Relaxed point defects in As2S3 (P-1)

Each is one defect in a periodic cell, named by the atoms that it adds and removes. Nearby atoms may have rearranged, and its site needn't be the most stable one. Unless it was free, the lattice is the bulk crystal's, which may come from another functional.

Mn in place of one As atom (As23MnS36, atomic moments summing to 3.7 μB), loosely relaxed in r2SCAN+rVV10:
60
Lattice="5.7815 8.8072 -0.0087 2.4604 -6.6726 9.7195 9.0359 -2.1342 -9.7686" pbc="T T T"
S 12.425 6.269 -7.59
S 10.963 1.303 -6.975
Mn 9.822 -0.682 -6.948
As 13.299 4.442 -6.613
S 9.582 -3.177 -6.368
S 8.061 0.472 -5.982
S 6.587 -2.687 -3.72
S 12.441 -2.724 -3.706
S 5.182 1.624 -3.653
S 10.927 1.617 -3.574
As 10.406 -1.801 -3.312
As 4.534 -1.867 -3.246
As 7.248 2.468 -3.22
As 13 2.458 -3.178
S 9.5 -3.802 -2.717
S 9.544 4.939 -2.5
S 8.032 0.518 -2.35
S 13.787 0.515 -2.281
As 7.591 -3.133 -1.716
As 7.558 5.604 -1.662
As 13.309 -3.191 -1.646
As 4.246 1.22 -1.616
As 15.837 1.122 -1.545
As 10.034 1.175 -1.53
S 12.602 -5.294 -1.184
S 10.622 -1 -1.198
S 4.83 -0.931 -1.179
S 6.932 3.484 -1.194
S 12.754 3.561 -1.2
S 1.404 0.861 0.713
S 12.235 1.041 1.134
S 10.398 -3.582 1.197
S 4.666 -3.465 1.186
S 6.703 1.024 1.216
S 4.418 5.306 1.312
As 1.753 -1.237 1.394
As 12.849 -1.118 1.451
As 7.273 -1.143 1.576
As 9.694 3.255 1.605
As 9.69 -5.686 1.71
As 3.902 3.091 1.771
S 9.31 -0.561 2.341
S 7.692 -4.915 2.439
S 3.629 -0.552 2.433
S 7.731 3.986 2.468
As 4.424 -2.522 3.244
As 10.089 -2.537 3.179
As 12.619 1.937 3.2
As 7 1.979 3.267
S 12.157 -1.641 3.554
S 6.476 -1.642 3.653
S 10.572 2.804 3.663
S 4.925 2.711 3.768
S 9.103 -0.64 6.014
S 7.584 3.757 6.138
As 3.845 -4.128 6.532
As 7.048 0.2 6.485
S 4.742 -6.108 7.185
S 6.222 -1.788 7.252
S 7.375 1.083 8.554

Mn in place of one As atom (As23MnS36, charge -2, atomic moments summing to 3.9 μB), loosely relaxed in r2SCAN+rVV10:
60
Lattice="5.7815 8.8072 -0.0087 2.4604 -6.6726 9.7195 9.0359 -2.1342 -9.7686" pbc="T T T"
S 9.942 -1.085 -8.688
S 10.985 1.75 -7.157
As 12.998 4.467 -7.034
As 10.164 -0.293 -6.557
S 9.342 -3.687 -6.363
S 8.123 0.491 -6.031
S 12.513 -2.821 -3.822
S 6.623 -2.683 -3.843
As 10.482 -1.967 -3.541
S 5.338 1.477 -3.512
S 10.992 1.473 -3.442
As 10.341 6.841 -3.295
As 13.007 2.469 -3.228
As 7.434 2.243 -3.062
S 9.562 -3.884 -2.763
S 9.624 4.832 -2.496
S 13.894 0.541 -2.365
S 8.217 0.325 -2.097
As 7.677 -3.108 -1.834
As 13.443 -3.14 -1.736
As 15.935 1.108 -1.586
As 7.65 5.497 -1.641
As 4.387 1.085 -1.479
As 10.231 1.063 -1.267
S 12.771 3.63 -1.271
S 12.754 -5.231 -1.184
S 4.869 -1.101 -1.168
S 7.055 3.381 -1.115
S 10.919 -0.974 -0.741
S 4.555 5.177 0.986
S 4.541 -3.579 1.148
S 10.333 -3.534 1.196
Mn 12.404 -0.73 1.171
S 6.578 0.974 1.211
S 12.168 1.632 1.153
As 1.347 -1.149 1.451
S 14.825 -0.483 1.488
As 7.196 -1.174 1.603
As 9.54 -5.575 1.712
As 9.647 3.135 1.725
As 3.867 3.167 1.675
S 3.372 -0.571 2.302
S 9.138 -0.549 2.541
S 7.646 3.931 2.516
S 7.805 -4.727 2.858
As 4.174 -2.528 3.138
As 6.796 -6.775 3.268
As 10.14 -2.501 3.265
As 6.865 1.948 3.267
S 12.109 -1.554 3.418
S 6.206 -1.62 3.607
S 4.806 2.724 3.731
S 10.527 2.913 3.819
S 9.251 -0.758 5.996
S 7.741 3.788 6.133
As 7.21 0.153 6.362
As 4.016 -4.143 6.576
S 6.332 -1.798 7.15
S 4.812 -6.117 7.397
S 7.482 1.056 8.418

Mn in place of one As atom (As23MnS36, charge -3, atomic moments summing to 1.9 μB), loosely relaxed in r2SCAN+rVV10:
60
Lattice="5.7815 8.8072 -0.0087 2.4604 -6.6726 9.7195 9.0359 -2.1342 -9.7686" pbc="T T T"
S 10.061 -1.205 -8.696
S 12.502 6.174 -7.508
S 11.038 1.678 -7.238
As 10.182 -0.318 -6.53
As 13.331 4.296 -6.449
S 8.15 0.627 -6.112
S 9.505 -3.717 -5.988
S 6.795 -2.175 -3.946
S 12.097 -2.792 -3.665
S 10.887 1.57 -3.739
S 5.25 1.833 -3.723
As 4.67 -1.911 -3.272
As 12.976 2.493 -3.337
As 10.018 -1.986 -3.115
As 7.312 2.629 -3.142
Mn 6.963 -3.922 -2.5
S 13.971 -0.186 -2.384
S 8.027 0.645 -2.327
S 10.472 4.901 -2.3
S 9.21 -3.8 -2.107
As 13.158 -3.118 -1.683
As 4.272 1.348 -1.701
As 10.1 1.257 -1.651
As 7.454 5.773 -1.652
As 15.673 0.869 -1.492
S 4.921 -0.758 -1.272
S 12.593 -5.303 -1.171
S 10.576 -0.901 -1.15
S 12.919 2.976 -1.193
S 7.054 3.599 -1.111
S 10.361 -3.453 1.141
S 4.567 -3.448 1.134
S 12.229 0.883 1.186
S 6.697 0.988 1.176
S 4.594 5.304 1.209
As 1.616 -1.182 1.362
As 9.777 -5.611 1.534
As 7.27 -1.172 1.551
As 12.946 -1.225 1.573
As 3.983 3.213 1.617
As 9.725 3.238 1.573
S 7.745 -4.964 2.297
S 3.542 -0.517 2.351
S 9.257 -0.55 2.422
S 7.775 3.909 2.496
As 10.073 -2.531 3.208
As 4.307 -2.448 3.194
As 12.7 1.909 3.163
As 6.966 1.914 3.258
S 6.396 -1.637 3.608
S 10.673 2.826 3.618
S 12.124 -1.686 3.677
S 4.911 2.715 3.684
S 9.072 -0.818 6.008
S 7.462 3.783 6.226
As 3.709 -4.096 6.544
As 7.024 0.293 6.487
S 4.772 -6.035 7.156
S 6.063 -1.668 7.15
S 7.849 1.062 8.466

Mn in place of one As atom (As23MnS36, charge +1, atomic moments summing to 2.9 μB), loosely relaxed in r2SCAN+rVV10:
60
Lattice="5.7815 8.8072 -0.0087 2.4604 -6.6726 9.7195 9.0359 -2.1342 -9.7686" pbc="T T T"
S 10.063 -1.216 -8.94
S 12.601 6.177 -7.626
Mn 10.327 -1.015 -6.724
S 11.269 1.016 -6.729
As 13.355 4.323 -6.577
S 9.736 -3.534 -6.41
S 8.458 0.064 -6.097
S 6.364 -2.569 -3.803
S 12.361 -2.646 -3.768
As 10.332 -1.709 -3.45
S 10.715 1.711 -3.527
As 7.049 2.49 -3.21
As 12.811 2.507 -3.198
As 10.098 7.011 -3.243
S 9.31 -3.7 -3.032
S 9.378 4.993 -2.494
S 7.865 0.517 -2.414
S 13.567 0.558 -2.3
As 7.482 -3.014 -1.876
As 13.163 -3.17 -1.693
As 7.373 5.622 -1.677
As 15.633 1.138 -1.583
As 4.085 1.274 -1.582
As 9.834 1.162 -1.506
S 12.367 -5.238 -1.266
S 10.46 -1.025 -1.29
S 12.66 3.699 -1.26
S 4.678 -0.871 -1.164
S 6.779 3.494 -1.186
S 6.973 0.97 1.133
S 12.455 1.109 1.137
S 4.665 -3.208 1.215
As 1.68 -1.186 1.246
S 10.811 -3.758 1.301
S 4.478 5.169 1.339
As 12.978 -1.088 1.435
As 7.408 -1.222 1.525
As 9.917 3.413 1.598
As 9.955 -5.813 1.689
As 4.16 2.945 1.865
S 9.478 -0.706 2.281
S 3.446 -0.283 2.387
S 7.906 3.933 2.481
S 8.091 -4.966 2.639
As 7.016 -6.895 3.242
As 10.321 -2.612 3.202
As 7.318 1.863 3.213
As 4.409 -2.298 3.272
S 12.32 -1.603 3.556
S 6.485 -1.514 3.612
S 10.804 2.928 3.635
S 5.229 2.508 3.796
S 8.949 -0.626 5.995
S 7.435 -5.009 6.08
S 7.405 3.752 6.105
As 6.888 0.217 6.449
As 3.656 -4.139 6.506
S 6.063 -1.78 7.195
S 4.535 -6.071 7.324
S 7.157 1.086 8.53

Mn in place of one As atom (As23MnS36, charge -1, atomic moments summing to 4.5 μB), loosely relaxed in r2SCAN+rVV10:
60
Lattice="5.7815 8.8072 -0.0087 2.4604 -6.6726 9.7195 9.0359 -2.1342 -9.7686" pbc="T T T"
S 9.969 -1.132 -8.622
S 10.965 1.727 -7.151
As 13.042 4.46 -6.928
As 10.137 -0.295 -6.515
S 9.388 -3.706 -6.253
S 8.083 0.521 -6.081
S 6.674 -2.701 -3.823
S 12.58 -2.698 -3.597
S 5.27 1.524 -3.59
S 11.026 1.621 -3.514
As 10.385 6.862 -3.317
As 7.339 2.368 -3.179
As 13.09 2.53 -3.157
As 10.568 -1.787 -3.144
S 9.633 -3.766 -2.582
S 9.629 4.867 -2.528
S 8.179 0.439 -2.271
S 13.877 0.568 -2.297
As 7.65 -3.044 -1.776
As 7.655 5.542 -1.673
As 13.524 -3.223 -1.581
As 4.376 1.113 -1.531
As 15.945 1.083 -1.531
As 10.152 1.217 -1.445
S 4.914 -1.058 -1.207
S 7.044 3.419 -1.171
S 12.82 3.67 -1.198
S 12.763 -5.302 -1.145
S 10.824 -0.945 -0.989
S 12.082 1.435 0.998
S 10.303 -3.562 1.117
S 4.534 5.189 1.073
S 4.49 -3.552 1.161
Mn 12.58 -0.872 1.15
S 6.526 0.958 1.214
As 9.556 -5.632 1.622
As 1.397 -1.186 1.556
As 7.15 -1.194 1.582
S 14.913 -0.478 1.574
As 3.858 3.145 1.7
As 9.588 3.15 1.678
S 3.404 -0.584 2.42
S 9.152 -0.565 2.38
S 7.616 3.908 2.525
S 7.733 -4.835 2.664
As 12.538 1.923 3.1
As 4.216 -2.558 3.192
As 10.087 -2.524 3.167
As 6.845 1.915 3.271
S 12.096 -1.655 3.354
S 6.27 -1.674 3.628
S 10.525 2.834 3.728
S 4.793 2.72 3.754
S 9.226 -0.73 5.972
S 7.708 3.785 6.177
As 7.178 0.144 6.386
As 3.998 -4.176 6.582
S 6.359 -1.841 7.194
S 4.803 -6.148 7.382
S 7.459 1.023 8.453
